Relaxed surfaces of TaW2Mo (Immm)

Miller indices refer to the conventional cell with roughly a = 3.2 Å, b = 4.5 Å, c = 9.1 Å. A slab's termination, or an adsorbate's site, needn't be the most stable one. Unless it was free, the lattice is the bulk crystal's, which may come from another functional.

A (001) slab (3 Mo, 3 Ta and 6 W atoms), relaxed in r2SCAN with the first 4 atoms held:
12
Lattice="3.1894 0 0 0 4.4935 0 0 0 26.2822" pbc="T T F"
Mo 0 0 11.988
Ta 1.595 2.247 11.988
W 1.595 0 14.219
W 0 2.247 14.294
Ta 0 0 7.486
Mo 1.595 2.247 7.539
W 1.595 0 9.75
W 0 2.247 9.673
Ta 0 0 16.541
Mo 1.595 2.247 16.524
W 0 2.247 18.692
W 1.595 0 18.77

A (112) slab (7 Mo, 7 Ta and 14 W atoms), relaxed in r2SCAN:
28
Lattice="5.3088 0 0 0.9436 5.4289 0 0 0 28.4763" pbc="T T F"
Ta 4.344 2.046 7.486
Mo 4.837 4.757 7.527
W 1.496 0.682 7.577
W 1.87 3.39 7.55
W 5.306 0.022 9.699
Mo 2.921 1.364 9.723
W 0.527 2.722 9.739
Ta 3.393 4.077 9.722
Ta 1.486 0.694 11.987
W 4.346 2.053 11.969
Mo 1.963 3.408 11.981
W 4.881 4.759 11.999
Mo 0.061 0.018 14.238
Ta 0.533 2.732 14.238
W 3.39 4.095 14.22
W 2.984 1.369 14.257
W 1.494 0.705 16.477
Mo 4.412 2.056 16.495
W 2.029 3.411 16.508
Ta 4.889 4.77 16.49
W 0.539 2.742 18.738
W 0.126 0.013 18.777
Ta 2.982 1.387 18.754
Mo 3.453 4.1 18.753
Mo 1.538 0.707 20.949
W 4.504 2.074 20.926
W 4.879 4.783 20.899
Ta 2.03 3.418 20.99

A (010) slab (7 Mo, 7 Ta and 14 W atoms), relaxed in r2SCAN:
28
Lattice="3.1894 0 0 0 9.0758 0 0 0 28.3804" pbc="T T F"
Ta 0 0 7.449
Mo 0 4.538 7.501
W 1.595 2.328 7.557
W 1.595 6.747 7.557
Mo 1.595 0 9.676
W 0 2.236 9.69
Ta 1.595 4.538 9.708
W 0 6.839 9.69
Ta 0 0 11.937
W 1.595 2.305 11.949
Mo 0 4.538 11.947
W 1.595 6.771 11.949
Mo 1.595 0 14.19
W 0 2.226 14.19
Ta 1.595 4.538 14.19
W 0 6.85 14.19
Ta 0 0 16.443
W 1.595 2.305 16.431
Mo 0 4.538 16.434
W 1.595 6.771 16.431
Mo 1.595 0 18.704
W 0 2.236 18.69
Ta 1.595 4.538 18.672
W 0 6.839 18.69
W 1.595 2.328 20.823
W 1.595 6.747 20.823
Ta 0 0 20.932
Mo 0 4.538 20.88

A (110) slab (6 Mo, 6 Ta and 12 W atoms), relaxed in r2SCAN with the first 8 atoms held:
24
Lattice="5.3088 0 0 -2.4491 4.7102 0 0 0 29.2047" pbc="T T F"
W 2.873 0.432 12.652
W -0.942 2.748 12.652
Ta 0.014 0.024 13.952
Mo 1.444 2.379 13.952
W 3.831 2.01 15.253
W 0.016 4.326 15.253
Ta 0.973 1.602 16.553
Mo 2.402 3.957 16.553
W 3.761 1.927 7.626
W -0.025 4.226 7.626
Ta 0.955 1.573 8.697
Mo 2.385 3.927 8.717
W 3.413 1.197 10.034
W -0.512 3.58 10.034
Mo 0.492 0.811 11.331
Ta 1.925 3.17 11.345
W 3.417 1.188 17.861
W -0.522 3.579 17.861
Mo 0.494 0.814 19.159
Ta 1.928 3.175 19.169
W 2.879 0.478 20.454
W -0.904 2.775 20.454
Ta 0.078 0.129 21.616
Mo 1.483 2.442 21.615

A (114) slab (14 Mo, 14 Ta and 28 W atoms), relaxed in r2SCAN:
56
Lattice="5.5103 0 0 1.8739 13.8058 0 0 0 26.9249" pbc="T T F"
W 0.884 5.475 7.683
W 3.597 5.522 7.751
Ta 1.81 7.938 8.379
Mo 4.562 7.954 8.427
Ta 0.829 1.089 8.456
Mo 3.603 1.155 8.465
W 1.82 3.548 9.215
W 4.579 3.474 9.186
W 5.524 10.309 9.21
W 2.758 10.403 9.273
Ta 6.47 12.844 9.942
Mo 3.71 12.835 9.989
Mo 2.764 5.978 10.09
Ta 5.522 5.977 10.085
W 2.761 1.507 10.837
W 5.518 1.55 10.915
W 3.671 8.421 10.871
W 6.433 8.465 10.93
Mo 1.856 10.915 11.721
Ta 4.612 10.92 11.724
Mo 0.915 4.007 11.784
Ta 3.665 3.998 11.784
W 2.78 13.354 12.543
W 1.833 6.454 12.628
W 5.538 13.407 12.599
W 4.585 6.5 12.672
Ta 1.818 2.047 13.462
Mo 4.573 2.047 13.462
Ta 2.755 8.95 13.462
Mo 5.51 8.95 13.462
W 5.482 4.492 14.326
W 3.677 11.445 14.297
W 6.436 11.399 14.253
W 2.73 4.545 14.382
Mo 2.722 0.086 15.141
Ta 5.481 0.095 15.141
Mo 3.654 6.984 15.204
Ta 6.409 6.979 15.201
W 3.629 2.543 16.01
W 4.587 9.434 15.994
W 0.876 2.586 16.087
W 1.839 9.478 16.054
Mo 2.747 11.921 16.835
Ta 5.499 11.922 16.84
Mo 1.8 5.064 16.936
Ta 4.55 5.055 16.983
W 1.816 0.545 17.71
W 4.568 0.619 17.739
W 2.752 7.496 17.652
W 5.497 7.59 17.715
Mo 5.544 2.938 18.459
Ta 2.808 3.004 18.469
Mo 6.458 9.945 18.498
Ta 3.701 9.961 18.546
W 1.913 12.377 19.174
W 4.626 12.424 19.242
